Relaxed structures: amorphous Si50Ca26B13Y11 oxide

A learned potential made each cell by melting and quenching, and DFT then relaxed it at 0 K.

A cell of the glass, with its volume free (B5Ca10O63Si19Y5), relaxed in r2SCAN+rVV10:
102
Lattice="10.9489 0 0 0 10.9489 0 0 0 10.9489" pbc="T T T"
O 3.605 4.198 0.046
B 2.577 3.297 0.249
O 1.227 3.601 0.181
Si 7.944 3.581 0.222
Y 3.279 10.91 0.523
O 8.55 7.578 0.69
O 5.069 9.339 0.737
O 5.341 1.083 0.791
O 2.824 2.09 0.838
Si 6.923 0.938 0.865
O 7.868 5.032 1.021
O 10.691 0.654 1.175
Si 0.06 10.011 1.198
O 7.527 2.398 1.322
Ca 3.437 6.358 1.265
O 1.636 9.707 1.255
O 10.378 5.797 1.457
Si 8.828 6.224 1.56
O 7.27 10.553 1.839
Ca 4.642 2.94 1.973
Si 6.025 9.419 2.012
O 5.138 5.271 2.208
Ca 0.824 2.32 2.319
O 6.595 7.954 2.368
O 10.434 9.338 2.552
O 3.21 0.243 2.809
O 3.166 7.836 2.946
O 8.593 6.59 3.16
O 2.622 2.929 3.523
B 5.434 5.207 3.513
Ca 1.597 9.523 3.533
O 5.456 9.921 3.463
O 10.111 3.425 3.709
Si 7.175 7.263 3.727
Ca 8.818 10.04 3.731
Si 4.44 0.199 3.784
O 5.407 1.541 3.796
O 2.462 5.453 3.758
Ca 10.793 5.672 3.853
O 7.514 2.605 4.209
O 6.287 6.024 4.222
Si 2.727 7.023 4.24
O 4.803 4.214 4.268
Si 3.171 4.098 4.428
Si 9.124 2.556 4.632
O 9.539 0.988 4.741
B 6.507 1.781 4.662
O 1.271 7.507 4.727
O 7.379 8.433 4.809
O 4.018 10.621 5.29
O 3.824 7.105 5.416
O 1.384 10.881 5.456
O 9.939 8.873 5.611
O 6.553 1.13 5.843
O 2.923 4.223 6.026
O 10.505 5.509 6.057
Si 2.753 0.282 6.197
O 9.138 3.141 6.219
O 3.23 1.8 6.324
Y 6.083 9.87 6.277
B 8.798 8.662 6.35
Y 10.336 0.065 6.651
Ca 0.445 7.545 6.789
O 8.209 9.817 6.806
Si 9.807 4.424 6.975
Si 4.155 7.036 6.999
O 8.567 7.446 7.018
Si 3.415 3.156 7.182
O 5.041 8.341 7.385
O 4.812 5.693 7.479
O 0.513 1.742 7.627
O 2.956 10.512 7.623
O 2.655 7.179 7.796
Ca 6.891 2.27 7.873
O 8.601 5.014 7.912
B 0.936 2.949 7.96
O 4.82 3.155 7.953
O 0.538 9.554 8.04
O 10.918 3.989 8.149
O 2.22 3.309 8.294
Si 8.263 6.554 8.332
O 8.994 0.706 8.392
O 6.36 10.762 8.399
Si 1.856 10.131 8.778
Si 7.844 10.727 9.047
O 6.914 6.606 9.161
O 9.58 7.02 9.344
Y 5.2 4.912 9.415
Si 2.72 7.376 9.445
O 8.094 9.162 9.549
Ca 5.706 8.533 9.577
O 2.744 9.008 9.65
O 1.688 0.363 9.84
Ca 10.56 1.449 10.029
O 6.855 3.545 9.968
O 4.15 6.886 10.054
O 1.544 6.616 10.201
Y 10.921 5.103 10.354
Si 9.217 8.298 10.367
O 7.734 0.601 10.464
O 9.445 3.403 10.622
O 10.381 9.305 10.774

A cell of the glass, with its volume free (B5Ca10O60Si19Y3), relaxed in r2SCAN+rVV10:
97
Lattice="11.1391 0 0 0 11.1391 0 0 0 11.1391" pbc="T T T"
Si 2.192 4.536 0.006
O 0.503 4.846 0.03
O 2.657 8.516 0.055
O 10.49 2.422 0.229
O 5.107 7.242 0.297
Si 9.621 8.56 0.346
O 9.407 10.167 0.735
Si 10.641 3.86 0.908
Si 1.298 8.526 0.893
B 7.912 4.144 1.01
O 9.221 4.665 1.062
O 4.846 9.608 1.08
Si 4.423 0.065 1.199
O 5.863 0.818 1.215
Ca 6.941 8.379 1.341
O 2.582 4.496 1.641
O 9.183 7.64 1.551
O 1.08 9.999 1.602
O 8.108 1.094 1.746
Ca 5.014 5.44 1.811
O 1.755 1.961 1.997
O 1.146 7.338 1.98
O 7.125 4.256 2.069
B 6.766 1.01 2.235
Si 8.892 10.842 2.162
O 0.111 3.916 2.437
O 3.693 0.326 2.595
Si 1.684 3.428 2.566
O 7.798 9.92 2.87
O 10.244 0.118 2.969
O 6.705 6.914 2.979
Ca 8.85 6.004 3.1
Si 0.381 10.282 3.094
O 6.457 1.133 3.526
Si 0.709 7.492 3.571
O 10.939 8.859 3.618
O 4.679 4.415 3.694
O 4.547 7.366 3.732
Si 3.105 0.02 4.048
B 5.962 7.437 3.983
Ca 6.525 3.272 4.13
O 2.117 3.669 4.144
O 1.526 10.845 4.053
O -0.001 6.249 4.264
O 2.08 7.981 4.257
O 3.994 9.847 4.5
O 7.98 4.784 4.737
Si 3.582 8.283 4.66
Si 3.558 4.225 4.767
Ca 6.612 10.371 4.827
O 3.359 1.131 5.141
O 6.354 8.105 5.088
O 2.929 5.538 5.496
B 8.646 4.085 5.65
O 8.275 2.695 5.813
O 4.215 3.305 5.95
Y 0.593 4.883 6.065
O 3.624 7.982 6.256
O 9.617 4.608 6.431
Si 3.369 2.007 6.516
O 10.65 1.883 6.694
O 8.532 0.198 6.793
O 1.901 2.66 6.837
Si 3.126 6.505 6.824
Si 9.049 1.765 6.965
O 6.191 10.267 7.141
O 1.601 6.463 7.336
Ca 5.791 7.972 7.342
O 4.003 1.224 7.713
O 4.38 6.107 7.683
O 8.264 8.802 7.789
Si 7.673 10.348 7.815
Si 0.595 2.396 7.862
O 0.255 3.964 8.22
O 8.727 2.344 8.415
Ca 9.144 4.511 8.702
O 7.133 6.618 8.772
O 9.796 6.698 8.762
Si 8.446 7.554 8.879
O 0.756 1.284 8.977
Y 5.162 0.248 9.162
O 7.46 10.897 9.298
Ca 0.782 6.434 9.404
O 4.716 9.11 9.551
Ca 5.022 5.753 9.688
O 6.085 2.086 9.933
O 8.497 8.338 10.335
Ca 8.451 1.42 10.437
O 2.784 5.79 10.368
O 2.4 3.113 10.493
B 6.17 3.208 10.646
O 7.591 3.59 10.915
O 3.615 0.398 10.999
Y 1.49 1.329 11.022
O 0.046 8.35 10.959
Si 4.299 8.578 11.007
O 5.27 4.093 11.085

A cell of the glass, with its volume free (B5Ca10O63Si19Y5), relaxed in r2SCAN+rVV10:
102
Lattice="11.1296 0 0 0 11.1296 0 0 0 11.1296" pbc="T T T"
O 9.343 4.164 0.159
Y 10.739 6.023 0.159
O 5.917 9.377 0.188
O 5.971 6.699 0.441
O 9.113 9.901 0.442
Si 6.037 5.083 0.451
Si 2.32 8.24 0.521
O 3.902 10.995 0.732
O 0.993 4.408 0.822
O 4.611 4.457 0.814
Ca 1.307 2.062 0.864
O 1.354 9.451 0.851
Ca 7.738 0.432 1.234
Si 8.627 4.196 1.59
O 10.2 0.884 1.686
O 7.032 4.534 1.698
O 10.231 7.727 1.832
O 3.207 7.754 1.819
Y 10.795 9.891 2.01
Si 4.225 0.622 2.108
O 3.195 1.879 2.283
O 9.427 5.451 2.328
O 5.727 1.116 2.374
O 8.871 2.912 2.565
Si 10.157 1.95 2.889
O 0.492 2.625 2.93
Ca 5.068 3.462 2.856
Si 9.572 6.93 3.05
Ca 0.74 4.805 3.108
O 1.414 10.942 3.154
Si 3.239 7.248 3.354
O 3.974 10.618 3.351
O 7.979 10.903 3.644
O 2.528 5.872 3.727
O 4.778 7.296 3.883
O 8.3 7.513 3.856
Si 2.524 10.097 3.931
O 2.373 8.503 4.141
O 10.734 6.63 4.167
Y 2.097 1.73 4.279
O 9.945 1.311 4.37
O 10.327 9.744 4.401
Ca 5.935 0.18 4.582
O 5.159 4.728 4.635
Si 9.262 10.939 4.613
O 4.255 2.12 4.841
Si 5.194 6.245 5.107
O 9.631 4.431 5.179
O 2.381 10.802 5.436
O 1.236 3.267 5.46
Si 7.983 7.489 5.481
Si 10.315 5.781 5.602
O 6.665 6.639 5.679
B 4.99 2.502 5.939
Ca 0.689 8.366 6.023
O 6.255 1.972 6.146
O 8.845 0.072 6.209
Ca 8.62 2.737 6.237
O 7.789 8.947 6.165
Ca 2.623 4.955 6.326
O 0.586 5.938 6.343
O 4.15 6.59 6.303
O 9.267 6.869 6.263
O 4.747 10.791 6.593
B 0.676 2.968 6.688
Si 3.177 10.591 6.933
O 10.641 2.466 7.044
O 4.323 3.238 6.953
Si 8.578 9.931 7.221
O 2.712 9.125 7.368
O 10.02 9.299 7.686
O 2.541 0.741 7.756
O 1.59 3.228 7.758
Y 6.058 0.562 8.151
O 0.408 7.68 8.242
Y 3.957 7.419 8.279
O 7.71 10.407 8.445
O 8.335 3.123 8.51
O 2.156 6.097 8.461
Si 4.55 3.571 8.557
B 0.829 6.349 8.568
Si 2.1 1.979 8.717
B 10.527 8.466 8.686
O 5.853 2.677 8.931
O 4.46 5.101 8.914
Ca 10.422 3.263 9.243
O 11.066 5.514 9.192
O 5.843 7.87 9.161
O 3.376 2.75 9.417
O 4.636 10.788 9.38
Si 7.285 3.094 9.724
O 0.989 1.718 9.826
O 10.165 8.429 9.987
O 6.845 4.569 10.276
O 3.461 8.714 10.531
Ca 2.782 5.01 10.648
Si 6.436 7.945 10.628
O 8.056 7.913 10.705
Si 4.499 9.986 10.731
O 7.47 1.915 10.777
B 9.052 8.851 10.767
O 1.601 6.941 11.063

A cell of the glass, with its volume free (B4Ca10O60Si19Y4), relaxed in r2SCAN+rVV10:
97
Lattice="10.7745 0 0 0 10.7745 0 0 0 10.7745" pbc="T T T"
O 4.429 6.239 0.05
Si 5.786 5.429 0.107
O 6.326 8.532 0.088
O 5.523 3.859 0.2
O 6.302 1.532 0.842
Si 1.487 8.906 0.8
O 0.886 3 0.891
Si 2.067 4.214 1.001
O 2.104 10.408 0.955
Si 9.27 8.869 1.119
O 6.578 6.065 1.404
O 9.882 5.654 1.478
Si 6.512 7.734 1.483
O 2.64 8.038 1.541
O 0.031 8.583 1.558
O 8.82 10.351 1.629
O 9.828 1.637 1.699
O 1.476 5.587 1.725
B 10.75 2.596 1.866
O 8.116 7.948 1.885
O 3.278 3.927 2.013
B 0.221 5.849 2.203
Si 5.823 1.762 2.402
O 5.352 8.121 2.494
Y 3.793 9.824 2.512
O 4.275 1.27 2.555
Ca 3.672 6.354 2.562
Si 9.411 0.415 2.981
O 0.059 3.294 3.049
O 5.932 3.201 3.132
O 6.693 0.66 3.246
Ca 8.559 6.147 3.275
O 0.223 0.144 3.391
O 0.106 6.327 3.523
Y 3.703 3.016 3.998
O 8.995 1.65 4.113
O 8.84 9.952 4.053
O 2.504 9.992 4.199
Si 9.792 3.066 4.268
O 6.626 5.868 4.306
O 8.757 4.248 4.437
O 2.623 7.099 4.477
O 4.983 9.909 4.515
Si 0.955 10.037 4.517
O 1.988 4.263 4.622
Si 5.988 0.336 4.704
Si 1.049 7.012 4.695
O 0.423 8.533 4.795
B 6.421 7.024 4.942
O 7.452 7.95 5.006
Y 6.747 3.769 5.227
O 5.417 1.732 5.351
Si 8.162 9.364 5.39
O 4.58 4.494 5.548
O 10.681 2.846 5.638
O 5.229 7.179 5.643
O 7.1 10.6 5.817
Si 1.396 3.516 5.864
Ca 3.638 8.771 5.856
O 0.866 0.044 6.003
O 2.413 2.213 6.06
O 0.581 6.376 6.137
Ca 9.416 0.886 6.482
Si 4.733 5.805 6.488
O 9.14 9.38 6.646
Si 2.047 0.817 6.892
O 7.845 2.734 6.927
O 3.374 10.719 7.148
O 6.235 5.42 7.185
O 1.2 4.344 7.271
B 0.809 5.705 7.315
O 3.591 6.316 7.48
Ca 5.483 1.08 7.616
O 8.595 6.641 8.048
Si 7.043 6.413 8.24
O 1.383 1.205 8.298
O 6.174 7.768 8.302
Ca 10.147 8.315 8.289
Si 8.329 2.68 8.485
O 0.633 6.294 8.517
O 9.162 1.289 8.677
O 6.252 10.308 9.005
O 9.25 3.831 9.12
O 6.895 2.381 9.279
Ca 0.659 3.067 9.274
O 4.047 8.787 9.423
Si 5.652 8.869 9.387
Y 2.772 6.786 9.523
O 4.409 1.739 9.621
Ca 2.875 10.751 9.629
O 6.903 5.654 9.702
O 1.327 8.525 9.988
Ca 9.353 5.795 10.053
O 2.222 4.567 10.216
Ca 8.004 0.196 10.289
O 9.1 8.796 10.3
Si 5.655 2.395 10.351

A cell of the glass, with its volume free (B6Ca10O63Si19Y4), relaxed in r2SCAN+rVV10:
102
Lattice="11.0113 0 0 0 11.0113 0 0 0 11.0113" pbc="T T T"
O 2.748 3.093 0.063
Ca 9.319 10.927 0.181
O 9.315 8.736 0.301
O 4.807 7.548 0.752
Ca 2.619 8.193 0.804
Y 0.762 2.624 0.863
O 0.511 5.184 0.883
O 8.987 4.614 1.019
O 7.503 7.149 1.113
O 7.157 2.712 1.203
O 9.73 2.125 1.263
O 6.3 9.52 1.315
Si 6.085 7.959 1.619
Si 8.61 3.182 1.746
Ca 6.221 0.66 1.821
O 4.047 1.329 1.776
Y 4.359 3.936 2.155
O 2.775 5.637 2.181
O 0.726 8.842 2.174
Si 1.234 5.34 2.335
O 8.349 0.057 2.4
Ca 9.577 8.057 2.413
O 2.589 10.251 2.43
O 1.653 1.66 2.849
Si 3.066 0.746 2.901
O 6.003 5.013 2.857
B 1.416 9.672 2.938
O 0.993 3.839 2.987
O 0.186 6.402 3.037
O 6.115 7.633 3.242
O 8.87 3.547 3.344
B 8.583 10.801 3.665
B 1.35 2.701 3.771
Si 6.51 6.163 3.795
O 8.179 6.109 3.91
O 4.135 3.005 4.04
O 9.487 9.741 3.957
O 1.09 10.009 4.259
O 5.862 1.351 4.439
O 3.538 0.714 4.453
Si 8.841 4.698 4.47
Si 0.257 6.48 4.676
O 7.993 0.338 4.798
B 4.463 1.874 4.805
Si 10.706 9.565 5.031
B 6.643 0.49 5.117
O 1.262 2.583 5.073
O 10.278 5.218 5.103
O 1.708 6.023 5.092
O 10.733 7.914 5.169
O 5.955 5.942 5.366
O 4.33 8.762 5.604
O 7.906 4.182 5.681
Ca 3.64 6.726 6.051
O 6.262 10.685 6.163
Ca 1.938 0.329 6.251
O 4.352 2.037 6.302
O 10.632 10.46 6.313
Y 1.15 4.31 6.539
Si 6.836 5.079 6.492
Si 5.279 9.475 6.628
O 3.342 4.484 6.808
Si 4.398 3.363 7.211
O 10.404 3.565 7.408
O 5.878 4.103 7.356
O 7.571 6.142 7.437
O 6.225 8.393 7.429
O 8.883 8.5 7.545
O 1.863 9.417 7.6
Ca 8.754 10.863 7.632
O 1.219 6.244 7.746
Si 7.589 7.689 7.926
O 4.425 10.055 7.931
O 1.603 1.186 8.34
Ca 10.991 8.337 8.342
O 3.496 7.531 8.405
O 7.079 1.475 8.514
Si 3.126 9.178 8.516
O 4.164 2.981 8.842
Si 9.802 3.264 8.826
Si 2.203 6.581 8.971
O 10.001 1.661 9.154
O 8.388 3.866 9.234
O 10.563 10.33 9.17
Si 0.38 0.688 9.255
B 6.757 0.56 9.462
O 2.888 5.246 9.544
O 7.372 7.634 9.574
O 7.513 10.448 9.639
Y 6.587 3.098 9.956
O 10.774 3.942 10.029
Si 3.657 3.989 10.098
O 1.445 7.46 10.058
Ca 5.604 9.205 10.137
O 3.258 9.646 10.074
Ca 3.331 0.933 10.182
O 9.555 6.416 10.333
O 5.724 0.862 10.381
O 0.925 0.802 10.811
Si 8.42 7.523 10.812
O 5 4.297 10.922
Si 10.137 5.086 11.01

A cell of the glass, with its volume free (B4Ca10O60Si19Y4), relaxed in r2SCAN+rVV10:
97
Lattice="10.8439 0 0 0 10.8439 0 0 0 10.8439" pbc="T T T"
O 1.837 10.001 0.069
O 7.923 1.35 0.219
O 4.116 7.543 0.359
O 10.36 8.167 0.537
O 5.569 2.424 0.82
O 8.955 5.362 0.944
O 10.294 1.632 1.006
Si 3.09 6.496 1.096
Ca 6.027 8.87 1.091
Ca 9.29 10.09 1.071
Si 7.318 5.523 1.204
O 0.546 4.635 1.304
Ca 2.975 0.522 1.511
O 1.807 7.299 1.64
O 6.926 6.876 1.944
Si 0.279 7.799 1.865
O 7.021 4.189 2.111
Si 10.076 5.156 2.098
Si 6.099 2.904 2.317
O 3.85 5.727 2.284
O 7.544 9.858 2.478
O 4.811 10.35 2.507
O 10.37 6.631 2.743
O 0.192 9.121 2.852
O 6.802 1.659 3.06
O 1.986 1.87 3.065
Y 10.594 2.195 3.093
O 4.803 3.39 3.165
O 9.799 4.191 3.319
O 2.604 9.605 3.349
Si 7.586 0.275 3.486
O 9.211 0.601 3.643
Si 3.973 4.729 3.555
Si 4.185 9.713 3.832
O 4.776 8.141 4.015
O 2.546 4.242 4.127
Ca 7.374 7.599 4.084
Si 1.245 9.182 4.108
Si 2.211 2.647 4.512
O 1.39 7.642 4.643
O 4.708 5.604 4.714
O 7.778 5.591 5.028
O 7.186 10.669 4.99
O 0.698 2.588 5.138
Ca 10.059 6.091 5.197
O 9.195 8.155 5.179
Si 4.581 7.118 5.266
O 0.842 10.173 5.303
O 4.179 10.356 5.283
O 3.352 2.066 5.478
Y 9.345 10.139 5.586
B 1.852 7.083 5.818
Ca 5.685 1.339 5.948
O 7.264 2.979 5.946
O 3.217 7.254 6.131
Si 7.777 4.465 6.175
O 5.857 7.386 6.245
O 1.076 6.388 6.634
Y 2.529 0.329 6.667
O 9.258 4.625 6.913
Ca 10.386 2.725 7.184
O 9.703 0.597 7.353
O 6.81 5.083 7.478
Si 6.219 6.616 7.644
O 4.476 0.355 7.832
O 1.593 2.065 7.777
Ca 2.618 5.773 8.184
O 6.775 9.963 8.215
O 9.32 9.316 8.327
O 7.47 7.403 8.357
O 4.885 6.267 8.458
O 1.647 10.283 8.548
B 9.648 10.717 8.459
O 3.487 3.575 8.789
Si 7.807 8.908 8.934
Si 5.305 10.337 8.868
O 6.413 2.339 9.116
Si 2.338 2.487 9.117
Ca 8.962 5.173 9.233
Y 5.464 4.225 9.257
O 2.673 7.659 9.286
O 4.716 8.922 9.411
O 9.46 3.005 9.494
Ca 0.643 8.398 9.486
O 0.387 5.694 9.585
O 9.826 0.317 9.74
B 2.033 10.713 9.786
B 3.785 8.032 9.891
O 2.731 1.129 9.977
O 1.325 3.243 10.141
O 5.601 0.169 10.361
Si 6.415 1.577 10.508
Si 9.446 1.781 10.495
O 6.799 5.298 10.537
O 7.772 9.007 10.503
Si 1.139 4.752 10.646
O 2.675 5.362 10.842
